Relaxed point defects in BaO (P63/mmc)

Each is one defect in a periodic cell, named by the atoms that it adds and removes. Nearby atoms may have rearranged, and its site needn't be the most stable one. Unless it was free, the lattice is the bulk crystal's, which may come from another functional.

K in place of one Ba atom (Ba27KO28, charge +1), relaxed in r2SCAN:
56
Lattice="-7.6966 -6.6654 0 -9.6207 3.3327 0 0 0 -13.0642" pbc="T T T"
O -11.535 -4.443 -11.466
O -13.458 -1.135 -11.477
O -9.629 -1.08 -11.474
O -5.775 -1.107 -11.477
O -2.034 -1.176 -11.4
O -7.612 2.154 -11.401
O -7.689 -4.408 -10.452
Ba -9.85 -5.709 -9.806
Ba -15.149 -2.379 -9.812
Ba -3.894 -2.285 -9.811
Ba -11.485 -2.217 -9.815
Ba -7.703 -1.897 -9.799
Ba -5.752 1.107 -9.806
Ba -9.651 1.191 -9.84
O -7.685 -4.415 -8.914
O -11.531 -4.437 -8.136
O -13.454 -1.15 -8.131
O -9.632 -1.066 -8.14
O -5.776 -1.09 -8.125
O -1.948 -1.105 -8.11
O -7.679 2.213 -8.123
Ba -11.547 0.012 -6.559
Ba -13.459 -3.355 -6.499
Ba -9.658 -3.302 -6.504
Ba -5.723 -3.303 -6.5
Ba -7.695 0.032 -6.499
Ba -3.866 0.005 -6.496
Ba -9.619 3.291 -6.503
O -9.59 -5.543 -4.975
O -11.452 -2.25 -4.957
O -7.688 -2.26 -4.954
O -15.395 -2.186 -4.971
O -9.65 1.219 -4.974
O -3.92 -2.263 -4.936
O -5.803 1.103 -4.884
Ba -11.535 -4.458 -3.267
Ba -13.443 -1.121 -3.271
Ba -9.598 -1.121 -3.268
Ba -5.799 -1.122 -3.259
Ba -7.691 -4.465 -3.231
Ba -1.92 -1.091 -3.228
Ba -7.725 2.261 -3.231
O -9.67 -5.513 -1.651
O -15.307 -2.143 -1.658
O -9.648 1.056 -1.721
O -11.448 -2.269 -1.595
O -7.704 -2.261 -1.583
O -3.915 -2.274 -1.603
O -5.786 1.111 -1.642
Ba -5.725 -3.312 -0.05
Ba -13.503 -3.338 -0.029
Ba -9.666 -3.321 -0.047
Ba -11.509 0.048 -0.001
Ba -3.826 0.009 -0.027
Ba -7.713 0.068 -0.039
K -9.619 3.273 -0.04

K in place of one Ba atom (Ba27KO28, charge -1), loosely relaxed in r2SCAN:
56
Lattice="-7.6966 -6.6654 0 -9.6207 3.3327 0 0 0 -13.0642" pbc="T T T"
Ba -13.441 -3.338 -13.059
Ba -7.7 0.024 -13.059
Ba -3.859 -0.017 -13.054
O -7.687 -4.447 -11.452
O -13.46 -1.092 -11.452
O -1.904 -1.129 -11.452
O -11.517 -4.458 -11.434
O -9.636 -1.12 -11.45
O -5.791 -1.122 -11.433
O -7.687 2.25 -11.434
Ba -9.608 -5.571 -9.812
Ba -15.38 -2.21 -9.799
Ba -11.538 -2.228 -9.802
Ba -7.699 -2.23 -9.806
Ba -3.851 -2.228 -9.803
Ba -9.619 1.121 -9.806
Ba -5.765 1.116 -9.796
O -11.503 -4.463 -8.176
O -7.699 -4.448 -8.157
O -13.462 -1.09 -8.159
O -9.632 -1.12 -8.161
O -5.796 -1.126 -8.177
O -1.905 -1.126 -8.159
O -7.697 2.25 -8.175
Ba -13.435 -3.342 -6.558
Ba -7.695 -6.64 -6.482
Ba -9.599 -3.343 -6.482
Ba -5.792 -3.346 -6.488
Ba -11.541 -0.002 -6.526
Ba -7.699 0.024 -6.545
Ba -3.865 -0.018 -6.549
O -9.715 -5.612 -4.976
O -15.29 -2.28 -4.98
O -7.693 -2.112 -4.982
O -11.528 -2.222 -4.92
O -3.856 -2.238 -4.921
O -9.626 1.125 -4.925
O -5.769 1.113 -4.916
Ba -11.515 -4.458 -3.275
K -7.694 -4.444 -3.27
Ba -13.483 -1.125 -3.264
Ba -9.594 -1.12 -3.276
Ba -5.804 -1.127 -3.269
Ba -1.92 -1.091 -3.275
Ba -7.691 2.248 -3.265
O -9.713 -5.614 -1.57
O -15.294 -2.279 -1.568
O -11.514 -2.22 -1.62
O -3.851 -2.231 -1.624
O -7.699 -2.113 -1.565
O -9.627 1.123 -1.622
O -5.764 1.11 -1.625
Ba -5.794 -3.343 -0.052
Ba -7.697 -6.639 -0.047
Ba -9.592 -3.356 -0.045
Ba -11.545 -0.001 -0.014

One O vacancy (Ba28O27, charge +2), loosely relaxed in r2SCAN:
55
Lattice="-7.6966 -6.6654 0 -9.6207 3.3327 0 0 0 -13.0642" pbc="T T T"
Ba -13.508 -3.34 -13.046
Ba -11.543 0 -13.036
Ba -7.672 -0.032 -13.043
Ba -3.83 0.047 -13.045
O -9.616 -1.15 -11.455
O -5.781 -1.165 -11.452
O -13.501 -1.097 -11.457
O -1.897 -1.091 -11.452
O -7.733 2.262 -11.45
O -11.49 -4.428 -11.445
Ba -3.871 -2.25 -9.812
Ba -11.515 -2.224 -9.811
Ba -9.628 1.14 -9.811
Ba -5.776 1.108 -9.81
Ba -9.73 -5.625 -9.704
Ba -15.27 -2.284 -9.701
Ba -7.698 -2.083 -9.7
O -7.692 -4.442 -8.583
O -11.546 -4.494 -8.153
O -7.655 2.246 -8.151
O -13.473 -1.148 -8.14
O -9.588 -1.097 -8.144
O -5.812 -1.084 -8.149
O -1.956 -1.088 -8.146
Ba -11.544 0.001 -6.575
Ba -13.434 -3.347 -6.499
Ba -9.623 -3.331 -6.52
Ba -5.775 -3.334 -6.521
Ba -7.705 0.037 -6.503
Ba -3.878 -0.022 -6.497
Ba -0.004 -0.003 -6.521
O -9.61 -5.56 -4.925
O -3.895 -2.281 -4.916
O -15.394 -2.21 -4.928
O -11.472 -2.229 -4.913
O -7.71 -2.225 -4.927
O -5.776 1.111 -4.879
O -9.648 1.18 -4.913
Ba -11.539 -4.468 -3.268
Ba -7.693 -4.441 -3.254
Ba -13.461 -1.139 -3.288
Ba -9.601 -1.083 -3.289
Ba -5.795 -1.11 -3.271
Ba -1.961 -1.11 -3.291
Ba -7.682 2.242 -3.27
O -9.597 -5.552 -1.584
O -3.904 -2.274 -1.584
O -15.408 -2.209 -1.578
O -11.47 -2.238 -1.589
O -7.703 -2.24 -1.58
O -5.774 1.11 -1.601
O -9.641 1.189 -1.586
Ba -9.708 -3.279 -0.104
Ba -5.682 -3.29 -0.104
Ba -9.631 3.231 -0.098

One O vacancy (Ba28O27, charge +1, atomic moments summing to 0.3 μB), loosely relaxed in r2SCAN:
55
Lattice="-7.6966 -6.6654 0 -9.6207 3.3327 0 0 0 -13.0642" pbc="T T T"
Ba -13.498 -3.338 -13.055
Ba -7.677 -0.021 -13.054
Ba -3.839 0.03 -13.056
O -13.478 -1.107 -11.451
O -9.619 -1.122 -11.451
O -1.917 -1.105 -11.452
O -11.523 -4.436 -11.446
O -5.773 -1.131 -11.447
O -7.71 2.237 -11.446
Ba -11.523 -2.226 -9.814
Ba -3.862 -2.239 -9.816
Ba -9.626 1.133 -9.814
Ba -5.773 1.11 -9.806
Ba -9.675 -5.594 -9.722
Ba -15.332 -2.252 -9.722
Ba -7.701 -2.154 -9.721
O -7.697 -4.443 -8.283
O -11.539 -4.469 -8.157
O -5.799 -1.103 -8.154
O -7.68 2.24 -8.151
O -13.476 -1.13 -8.146
O -9.602 -1.109 -8.148
O -1.935 -1.099 -8.148
Ba -11.546 0 -6.562
Ba -7.694 -6.656 -6.525
Ba -13.447 -3.343 -6.516
Ba -9.616 -3.34 -6.522
Ba -5.782 -3.335 -6.523
Ba -7.7 0.024 -6.518
Ba -3.869 -0.013 -6.516
O -9.624 -5.567 -4.916
O -15.383 -2.218 -4.917
O -11.514 -2.22 -4.92
O -7.707 -2.214 -4.916
O -3.863 -2.248 -4.921
O -9.638 1.138 -4.917
O -5.774 1.11 -4.908
Ba -11.55 -4.453 -3.281
Ba -7.698 -4.442 -3.263
Ba -13.453 -1.122 -3.283
Ba -9.621 -1.089 -3.285
Ba -5.779 -1.102 -3.28
Ba -1.945 -1.121 -3.285
Ba -7.685 2.224 -3.281
O -9.609 -5.55 -1.608
O -15.402 -2.213 -1.607
O -11.511 -2.236 -1.611
O -7.698 -2.231 -1.608
O -3.878 -2.243 -1.609
O -9.624 1.149 -1.606
O -5.774 1.112 -1.619
Ba -9.687 -3.289 -0.075
Ba -5.703 -3.296 -0.076
Ba -9.625 3.256 -0.075
Ba -11.544 0.001 0.001

One Ba vacancy (Ba27O28, charge -2), loosely relaxed in r2SCAN:
55
Lattice="-7.6966 -6.6654 0 -9.6207 3.3327 0 0 0 -13.0642" pbc="T T T"
Ba -13.397 -3.351 -13.045
Ba -3.896 -0.058 -13.034
Ba -7.722 0.077 -13.037
O -7.695 -4.448 -11.466
O -11.487 -4.486 -11.414
O -13.45 -1.074 -11.445
O -9.661 -1.13 -11.449
O -5.835 -1.141 -11.414
O -1.887 -1.144 -11.448
O -7.679 2.288 -11.409
Ba -9.592 -5.576 -9.801
Ba -15.388 -2.19 -9.801
Ba -11.519 -2.239 -9.797
Ba -7.722 -2.242 -9.799
Ba -3.866 -2.234 -9.803
Ba -9.618 1.136 -9.804
Ba -5.764 1.107 -9.8
O -11.484 -4.49 -8.188
O -13.456 -1.068 -8.155
O -9.66 -1.119 -8.161
O -5.833 -1.138 -8.194
O -1.888 -1.143 -8.155
O -7.683 2.286 -8.194
O -7.695 -4.447 -8.141
Ba -13.394 -3.353 -6.568
Ba -3.903 -0.061 -6.563
Ba -7.719 0.067 -6.561
Ba -11.539 -0.003 -6.507
Ba -7.694 -6.608 -6.417
Ba -9.566 -3.358 -6.42
Ba -5.825 -3.361 -6.42
O -9.816 -5.669 -5.045
O -15.188 -2.332 -5.043
O -7.698 -1.998 -5.041
O -3.861 -2.262 -4.918
O -11.507 -2.22 -4.92
O -9.639 1.144 -4.917
O -5.773 1.112 -4.909
Ba -11.477 -4.475 -3.264
Ba -5.832 -1.157 -3.275
Ba -13.516 -1.146 -3.265
Ba -9.567 -1.144 -3.272
Ba -1.926 -1.054 -3.27
Ba -7.696 2.299 -3.265
O -3.863 -2.257 -1.622
O -11.501 -2.217 -1.623
O -9.643 1.137 -1.626
O -5.77 1.101 -1.628
O -9.814 -5.676 -1.499
O -15.195 -2.33 -1.499
O -7.696 -1.993 -1.494
Ba -7.693 -6.612 -0.117
Ba -9.569 -3.365 -0.119
Ba -5.82 -3.367 -0.117
Ba -11.543 0.002 -0.028

One interstitial O atom (Ba28O29, charge -1, atomic moments summing to 0.9 μB), loosely relaxed in r2SCAN:
57
Lattice="-7.6966 -6.6654 0 -9.6207 3.3327 0 0 0 -13.0642" pbc="T T T"
Ba -7.677 -0.019 -13.059
O -7.358 2.075 -11.558
O -11.509 -4.39 -11.463
O -7.633 -4.074 -11.542
O -2.043 -1.168 -11.47
O -13.437 -1.111 -11.465
O -9.657 -1.109 -11.462
O -5.705 -1.094 -11.434
O -0.161 -0.087 -10.587
Ba -15.428 -2.246 -9.861
Ba -3.881 -2.255 -9.76
Ba -11.578 -2.22 -9.79
Ba -7.692 -2.186 -9.805
Ba -5.737 1.105 -9.804
Ba -9.712 -5.442 -9.744
Ba -9.605 0.982 -9.745
O -11.615 -4.391 -8.053
O -7.714 -4.384 -8.136
O -9.68 -1.191 -8.056
O -2.035 -1.165 -8.084
O -13.491 -1.126 -8.129
O -5.774 -1.137 -8.12
O -7.675 2.161 -8.13
Ba -0.025 -0.01 -6.617
Ba -5.794 -3.352 -6.543
Ba -13.511 -3.33 -6.536
Ba -9.64 -3.34 -6.506
Ba -11.569 -0.02 -6.513
Ba -7.705 -0.023 -6.528
Ba -3.878 -0.003 -6.522
O -9.633 -5.587 -4.907
O -15.445 -2.23 -4.914
O -11.577 -2.235 -4.885
O -7.698 -2.233 -4.914
O -3.869 -2.227 -4.898
O -9.619 1.127 -4.93
O -5.806 1.115 -4.898
Ba -7.698 -4.453 -3.278
Ba -11.541 -4.442 -3.273
Ba -13.47 -1.098 -3.276
Ba -9.604 -1.097 -3.274
Ba -5.766 -1.106 -3.275
Ba -1.91 -1.099 -3.271
Ba -7.705 2.233 -3.277
O -11.504 -2.162 -1.677
O -7.663 -2.226 -1.682
O -5.751 1.113 -1.653
O -9.607 -5.557 -1.614
O -15.365 -2.197 -1.638
O -3.795 -2.163 -1.643
O -9.596 1.121 -1.612
Ba -17.271 -3.309 -0.007
Ba -13.426 -3.315 -0.031
Ba -9.592 -3.311 -0.01
Ba -5.727 -3.293 -0.013
Ba -11.531 -0.015 -0.027
Ba -3.867 0.049 -0.019

One interstitial Ba atom (Ba29O28, charge +2), loosely relaxed in r2SCAN:
57
Lattice="-7.6966 -6.6654 0 -9.6207 3.3327 0 0 0 -13.0642" pbc="T T T"
Ba -13.473 -3.301 -13.044
O -8.05 -4.308 -11.524
O -5.661 -1.451 -11.522
O -9.322 -0.826 -11.51
O -1.916 -1.092 -11.44
O -11.762 -4.495 -11.266
O -13.281 -1.236 -11.262
O -7.661 2.476 -11.273
Ba -6.247 -5.157 -10.164
Ba -10.974 -1.964 -10.182
Ba -5.873 0.541 -10.179
Ba -9.815 -5.562 -9.79
Ba -3.723 -2.347 -9.778
Ba -9.557 1.315 -9.785
Ba -7.687 -2.199 -9.727
Ba -13.449 -3.306 -9.161
O -7.809 -4.395 -8.218
O -5.745 -1.184 -8.223
O -9.541 -1.014 -8.222
O -1.926 -1.078 -8.114
O -11.539 -4.434 -8.014
O -13.461 -1.086 -8.014
O -7.708 2.266 -8.029
Ba -7.705 -6.607 -6.564
Ba -11.514 0.018 -6.576
Ba -3.875 0.001 -6.563
Ba -9.649 -3.286 -6.539
Ba -5.772 -3.336 -6.547
Ba -7.673 0.046 -6.55
Ba -13.475 -3.309 -6.042
O -9.648 -5.511 -4.916
O -7.694 -2.191 -4.912
O -3.849 -2.227 -4.915
O -9.6 1.147 -4.913
O -15.431 -2.182 -4.826
O -11.53 -2.161 -4.827
O -5.77 1.1 -4.822
Ba -7.719 -4.423 -3.353
Ba -9.624 -1.074 -3.353
Ba -1.931 -1.08 -3.392
Ba -5.753 -1.098 -3.349
Ba -11.516 -4.438 -3.213
Ba -13.466 -1.049 -3.198
Ba -7.733 2.24 -3.214
O -9.617 -5.526 -1.606
O -15.424 -2.26 -1.585
O -7.695 -2.196 -1.615
O -3.847 -2.191 -1.602
O -11.583 -2.135 -1.578
O -9.631 1.135 -1.614
O -5.697 1.142 -1.579
Ba -9.626 -3.293 -0.193
Ba -5.792 -3.327 -0.186
Ba -7.689 0.029 -0.199
Ba -3.794 0.006 -0.064
Ba -0.044 -0.005 -0.068
Ba -11.557 0.082 -0.073

O in place of one Ba atom (Ba27O29, charge -2), loosely relaxed in r2SCAN:
56
Lattice="-7.6966 -6.6654 0 -9.6207 3.3327 0 0 0 -13.0642" pbc="T T T"
Ba -13.385 -3.348 -13.019
Ba -3.897 -0.071 -13.005
Ba -7.707 0.078 -13.036
O -11.477 -4.482 -11.389
O -7.679 -4.448 -11.447
O -1.873 -1.155 -11.426
O -13.436 -1.071 -11.425
O -9.646 -1.118 -11.415
O -5.841 -1.134 -11.39
O -7.682 2.283 -11.383
Ba -9.587 -5.585 -9.774
Ba -3.859 -2.257 -9.792
Ba -15.372 -2.183 -9.779
Ba -11.507 -2.242 -9.78
Ba -7.709 -2.244 -9.789
Ba -9.621 1.128 -9.783
Ba -5.764 1.112 -9.802
O -11.478 -4.526 -8.177
O -5.838 -1.143 -8.185
O -7.669 2.309 -8.168
O -7.686 -4.458 -8.131
O -1.899 -1.157 -8.137
O -13.441 -1.068 -8.133
O -9.648 -1.146 -8.12
Ba -4 -0.137 -6.618
Ba -7.735 0.083 -6.558
Ba -13.35 -3.367 -6.545
Ba -11.55 0.005 -6.48
Ba -7.667 -6.625 -6.428
Ba -9.538 -3.354 -6.413
Ba -5.863 -3.424 -6.34
O -9.964 -5.774 -5.175
O -15.094 -2.351 -5.014
O -7.642 -1.926 -5.024
O -3.86 -2.26 -4.903
O -11.455 -2.23 -4.897
O -9.637 1.148 -4.894
O -5.746 1.11 -4.9
O -8.826 -5.133 -4.452
Ba -9.524 -1.161 -3.258
Ba -5.802 -1.13 -3.257
Ba -7.68 2.32 -3.262
Ba -11.44 -4.463 -3.215
Ba -13.477 -1.142 -3.248
Ba -1.881 -1.042 -3.218
O -3.82 -2.253 -1.598
O -11.488 -2.247 -1.607
O -9.651 1.14 -1.608
O -5.744 1.135 -1.607
O -15.172 -2.32 -1.476
O -7.672 -1.99 -1.469
O -9.828 -5.683 -1.42
Ba -7.676 -6.602 -0.095
Ba -9.547 -3.367 -0.085
Ba -5.809 -3.365 -0.113
Ba -11.526 -0.012 -0.006

O in place of one Ba atom (Ba27O29, charge -4), loosely relaxed in r2SCAN:
56
Lattice="-7.6966 -6.6654 0 -9.6207 3.3327 0 0 0 -13.0642" pbc="T T T"
Ba -13.351 -3.372 -13.013
Ba -3.931 -0.052 -12.985
Ba -7.755 0.099 -13.039
O -7.709 -4.411 -11.48
O -11.429 -4.461 -11.369
O -5.871 -1.15 -11.384
O -1.979 -1.182 -11.424
O -13.478 -1.116 -11.411
O -9.691 -1.066 -11.418
O -7.581 2.246 -11.39
Ba -9.548 -5.598 -9.805
Ba -3.883 -2.256 -9.807
Ba -15.438 -2.231 -9.806
Ba -11.529 -2.215 -9.805
Ba -7.75 -2.237 -9.802
Ba -5.757 1.102 -9.804
Ba -9.636 1.196 -9.799
O -11.429 -4.45 -8.239
O -1.982 -1.183 -8.189
O -13.481 -1.12 -8.201
O -9.695 -1.065 -8.198
O -5.874 -1.145 -8.225
O -7.591 2.255 -8.213
O -7.709 -4.41 -8.135
Ba -13.356 -3.377 -6.591
Ba -3.925 -0.047 -6.625
Ba -7.761 0.097 -6.579
Ba -9.591 -3.314 -6.472
Ba -5.818 -3.347 -6.479
Ba -11.573 0.023 -6.527
Ba -7.701 -6.425 -5.867
O -10.04 -5.502 -5.125
O -14.971 -2.201 -5.111
O -7.672 -2.015 -5.06
O -3.908 -2.2 -4.981
O -9.676 1.004 -4.986
O -5.818 1.065 -4.97
O -11.483 -2.19 -4.919
O -7.717 -6.356 -3.267
Ba -11.527 -4.442 -3.276
Ba -9.56 -1.163 -3.273
Ba -5.854 -1.16 -3.268
Ba -13.479 -1.099 -3.275
Ba -2.001 -1.061 -3.278
Ba -7.637 2.287 -3.272
O -11.482 -2.191 -1.625
O -3.901 -2.202 -1.572
O -9.671 1 -1.56
O -5.814 1.072 -1.577
O -7.671 -2.019 -1.481
O -10.047 -5.501 -1.418
O -14.964 -2.207 -1.436
Ba -7.701 -6.422 -0.686
Ba -9.59 -3.308 -0.079
Ba -5.807 -3.348 -0.068
Ba -11.57 0.023 -0.022

O in place of one Ba atom (Ba27O29, charge -1, atomic moments summing to 0.9 μB), loosely relaxed in r2SCAN:
56
Lattice="-7.6966 -6.6654 0 -9.6207 3.3327 0 0 0 -13.0642" pbc="T T T"
Ba -13.383 -3.348 -13.016
Ba -3.896 -0.069 -13.001
Ba -7.717 0.082 -13.042
O -11.479 -4.483 -11.388
O -7.675 -4.446 -11.448
O -13.446 -1.074 -11.43
O -9.633 -1.136 -11.421
O -5.794 -1.119 -11.415
O -1.873 -1.141 -11.428
O -7.689 2.28 -11.389
Ba -9.582 -5.574 -9.78
Ba -3.845 -2.261 -9.79
Ba -15.378 -2.183 -9.782
Ba -11.507 -2.234 -9.781
Ba -7.696 -2.244 -9.785
Ba -9.615 1.126 -9.79
Ba -5.769 1.126 -9.8
O -11.487 -4.507 -8.158
O -5.819 -1.131 -8.196
O -7.684 2.292 -8.16
O -7.692 -4.448 -8.126
O -9.632 -1.157 -8.123
O -13.45 -1.07 -8.136
O -1.889 -1.138 -8.129
Ba -3.987 -0.135 -6.613
Ba -13.349 -3.361 -6.548
Ba -11.543 -0.007 -6.482
Ba -7.725 0.092 -6.547
Ba -7.661 -6.628 -6.439
Ba -5.835 -3.409 -6.382
Ba -9.537 -3.333 -6.419
O -9.939 -5.757 -5.119
O -15.121 -2.35 -5.042
O -7.64 -1.946 -5.046
O -3.852 -2.253 -4.904
O -11.473 -2.238 -4.892
O -9.638 1.149 -4.9
O -5.737 1.114 -4.907
O -8.842 -5.139 -4.355
Ba -9.523 -1.166 -3.259
Ba -5.806 -1.129 -3.25
Ba -7.682 2.307 -3.261
Ba -11.495 -4.454 -3.218
Ba -13.491 -1.146 -3.242
Ba -1.894 -1.091 -3.222
O -3.825 -2.252 -1.601
O -11.492 -2.244 -1.608
O -9.64 1.14 -1.615
O -5.746 1.122 -1.602
O -15.183 -2.338 -1.485
O -7.676 -1.997 -1.474
O -9.851 -5.693 -1.45
Ba -7.668 -6.609 -0.073
Ba -5.814 -3.381 -0.124
Ba -9.541 -3.343 -0.067
Ba -11.524 -0.01 -0.008

O in place of one Ba atom (Ba27O29, charge -3, atomic moments summing to 0.8 μB), relaxed in r2SCAN:
56
Lattice="-7.6966 -6.6654 0 -9.6207 3.3327 0 0 0 -13.0642" pbc="T T T"
Ba -13.369 -3.364 -13.018
Ba -3.933 -0.058 -13.003
Ba -7.754 0.097 -13.036
O -7.69 -4.447 -11.49
O -11.463 -4.473 -11.389
O -5.861 -1.151 -11.394
O -13.469 -1.087 -11.432
O -9.676 -1.099 -11.435
O -1.94 -1.148 -11.447
O -7.635 2.263 -11.408
Ba -9.563 -5.583 -9.806
Ba -3.874 -2.258 -9.805
Ba -15.417 -2.22 -9.805
Ba -11.521 -2.219 -9.806
Ba -7.741 -2.242 -9.806
Ba -5.771 1.108 -9.806
Ba -9.637 1.179 -9.806
O -11.464 -4.474 -8.222
O -5.862 -1.151 -8.218
O -13.469 -1.087 -8.178
O -9.676 -1.098 -8.177
O -1.94 -1.149 -8.163
O -7.635 2.263 -8.203
O -7.691 -4.446 -8.12
Ba -13.37 -3.365 -6.593
Ba -3.934 -0.059 -6.608
Ba -7.753 0.097 -6.573
Ba -11.557 0.024 -6.52
Ba -9.582 -3.341 -6.447
Ba -5.817 -3.349 -6.446
Ba -7.71 -6.477 -6.101
O -9.995 -5.598 -5.093
O -15.036 -2.278 -5.091
O -7.687 -1.996 -5.073
O -11.481 -2.201 -4.924
O -3.877 -2.224 -4.941
O -9.662 1.081 -4.949
O -5.824 1.092 -4.94
O -7.714 -5.984 -3.273
Ba -11.532 -4.47 -3.272
Ba -13.493 -1.133 -3.273
Ba -9.554 -1.15 -3.273
Ba -5.856 -1.146 -3.274
Ba -1.971 -1.047 -3.272
Ba -7.682 2.291 -3.273
O -11.481 -2.201 -1.622
O -3.878 -2.224 -1.605
O -9.661 1.081 -1.596
O -5.824 1.092 -1.604
O -9.994 -5.598 -1.455
O -15.036 -2.277 -1.455
O -7.686 -1.995 -1.474
Ba -7.709 -6.477 -0.445
Ba -9.581 -3.342 -0.099
Ba -5.818 -3.349 -0.101
Ba -11.556 0.024 -0.026

Ba in place of one O atom (Ba29O27, charge +2, atomic moments summing to 1.1 μB), loosely relaxed in r2SCAN:
56
Lattice="-7.6966 -6.6654 0 -9.6207 3.3327 0 0 0 -13.0642" pbc="T T T"
Ba -13.589 -3.328 -13.038
Ba -7.641 -0.107 -13.04
Ba -11.546 0.012 -13.048
Ba -3.8 0.101 -13.045
O -13.447 -1.116 -11.451
O -1.928 -1.057 -11.452
O -9.653 -1.018 -11.454
O -11.584 -4.412 -11.45
Ba -7.637 -4.444 -11.376
O -5.769 -1.235 -11.445
O -7.701 2.164 -11.432
Ba -3.884 -2.299 -9.803
Ba -11.464 -2.215 -9.818
Ba -5.768 1.09 -9.816
Ba -9.654 1.207 -9.806
Ba -9.913 -5.696 -9.59
Ba -15.053 -2.417 -9.575
Ba -7.723 -1.859 -9.575
O -7.662 -4.433 -8.715
O -11.616 -4.456 -8.111
O -13.408 -1.14 -8.085
O -5.739 -1.068 -8.113
O -1.967 -1.106 -8.083
O -9.627 -1.044 -8.078
O -7.634 2.166 -8.103
Ba -11.543 0.015 -6.557
Ba -9.632 -3.319 -6.511
Ba -5.772 -3.329 -6.536
Ba -3.897 -0.034 -6.452
Ba -7.704 0.059 -6.451
Ba -9.616 3.328 -6.52
Ba -13.408 -3.36 -6.445
O -9.606 -5.538 -4.961
O -7.694 -2.238 -4.957
O -11.468 -2.253 -4.921
O -3.93 -2.278 -4.932
O -15.397 -2.21 -4.949
O -9.611 1.206 -4.93
O -5.771 1.116 -4.842
Ba -11.545 -4.468 -3.262
Ba -13.456 -1.135 -3.341
Ba -9.608 -1.099 -3.315
Ba -5.793 -1.088 -3.296
Ba -1.946 -1.099 -3.337
Ba -7.667 2.242 -3.28
Ba -7.707 -4.447 -3.25
O -11.606 -2.183 -1.654
O -3.773 -2.158 -1.706
O -9.615 1.029 -1.689
O -9.596 -5.547 -1.602
O -7.707 -2.274 -1.615
O -15.462 -2.185 -1.592
O -5.781 1.115 -1.592
Ba -5.496 -3.176 -0.267
Ba -9.862 -3.181 -0.174
Ba -9.626 3.019 -0.222

Ba in place of one O atom (Ba29O27, charge +4), relaxed in r2SCAN:
56
Lattice="-7.6966 -6.6654 0 -9.6207 3.3327 0 0 0 -13.0642" pbc="T T T"
Ba -13.637 -3.46 -13.009
Ba -11.323 -0.06 -12.969
Ba -7.596 -0.149 -13.046
Ba -3.819 -0.073 -13.047
Ba -7.695 -3.494 -11.769
O -11.538 -4.528 -11.48
O -5.96 -1.704 -11.493
O -9.396 -1.615 -11.503
O -13.392 -1.208 -11.462
O -1.958 -1.206 -11.421
O -7.779 2.155 -11.417
Ba -11.464 -2.277 -9.815
Ba -3.893 -2.333 -9.805
Ba -9.825 -5.677 -9.687
Ba -15.188 -2.321 -9.683
Ba -9.653 1.218 -9.685
Ba -5.755 1.156 -9.736
O -7.704 -4.295 -9.171
Ba -7.7 -1.755 -9.235
O -11.59 -4.411 -8.167
O -13.503 -1.115 -8.086
O -9.748 -0.979 -8.063
O -5.62 -0.971 -8.111
O -1.869 -1.044 -8.089
O -7.661 2.226 -8.124
Ba -11.578 0.06 -6.559
Ba -13.44 -3.318 -6.523
Ba -5.76 -3.281 -6.461
Ba -3.831 0.021 -6.492
Ba -7.689 -6.657 -6.433
Ba -9.678 -3.279 -6.45
Ba -7.675 0.144 -6.341
O -3.97 -2.188 -4.957
O -9.604 -5.456 -4.915
O -15.405 -2.19 -4.946
O -11.469 -2.226 -4.924
O -7.726 -2.165 -4.904
O -9.584 1.194 -4.879
O -5.759 1.118 -4.823
Ba -13.434 -1.1 -3.471
Ba -11.606 -4.499 -3.373
Ba -9.629 -1.052 -3.31
Ba -5.764 -1.102 -3.263
Ba -1.89 -1.061 -3.295
Ba -7.71 -4.436 -3.173
Ba -7.665 2.267 -3.2
O -3.607 -2.111 -1.756
O -11.87 -2.025 -1.687
O -9.529 1.053 -1.561
O -5.714 1.053 -1.563
O -9.631 -5.601 -1.529
O -15.52 -2.276 -1.523
O -7.758 -2.47 -1.329
Ba -5.086 -3.434 -0.407
Ba -10.259 -3.342 -0.441
Ba -9.667 3.1 -0.095

Ba in place of one O atom (Ba29O27, charge -2), loosely relaxed in r2SCAN:
56
Lattice="-7.6966 -6.6654 0 -9.6207 3.3327 0 0 0 -13.0642" pbc="T T T"
Ba -13.557 -3.315 -13.038
Ba -7.677 -0.072 -13.041
Ba -3.804 0.078 -13.044
O -9.656 -0.962 -11.456
O -11.666 -4.422 -11.438
O -2.036 -1.219 -11.429
O -13.31 -1.146 -11.434
O -5.684 -0.998 -11.443
O -7.645 2.108 -11.418
Ba -7.715 -4.43 -11.344
Ba -3.888 -2.321 -9.857
Ba -11.425 -2.229 -9.86
Ba -9.646 1.203 -9.86
Ba -5.76 1.118 -9.811
Ba -9.872 -5.715 -9.666
Ba -7.674 -1.919 -9.667
Ba -15.133 -2.365 -9.649
O -7.651 -4.459 -8.138
O -11.578 -4.447 -8.079
O -13.39 -1.168 -8.096
O -5.753 -1.068 -8.082
O -2.003 -1.146 -8.092
O -9.61 -1.034 -8.089
O -7.664 2.181 -8.086
Ba -7.695 -6.65 -6.552
Ba -9.588 -3.34 -6.564
Ba -11.537 -0.001 -6.555
Ba -13.428 -3.342 -6.482
Ba -5.776 -3.343 -6.547
Ba -7.696 0.034 -6.481
Ba -3.872 -0.025 -6.479
O -9.616 -5.544 -4.956
O -15.399 -2.224 -4.956
O -7.685 -2.23 -4.953
O -11.518 -2.236 -4.938
O -3.862 -2.227 -4.928
O -9.624 1.13 -4.942
O -5.774 1.111 -4.89
Ba -11.561 -4.445 -3.266
Ba -13.473 -1.109 -3.296
Ba -9.624 -1.098 -3.313
Ba -5.777 -1.099 -3.254
Ba -1.935 -1.107 -3.301
Ba -7.697 2.221 -3.261
Ba -7.698 -4.442 -3.201
O -9.691 -5.578 -1.742
O -15.33 -2.26 -1.739
O -11.599 -2.202 -1.697
O -3.837 -2.187 -1.693
O -7.712 -2.147 -1.733
O -9.623 1.084 -1.705
O -5.787 1.126 -1.636
Ba -9.751 -3.242 -0.175
Ba -5.648 -3.253 -0.113
Ba -9.624 3.182 -0.119
Ba -11.545 0.012 -0.014
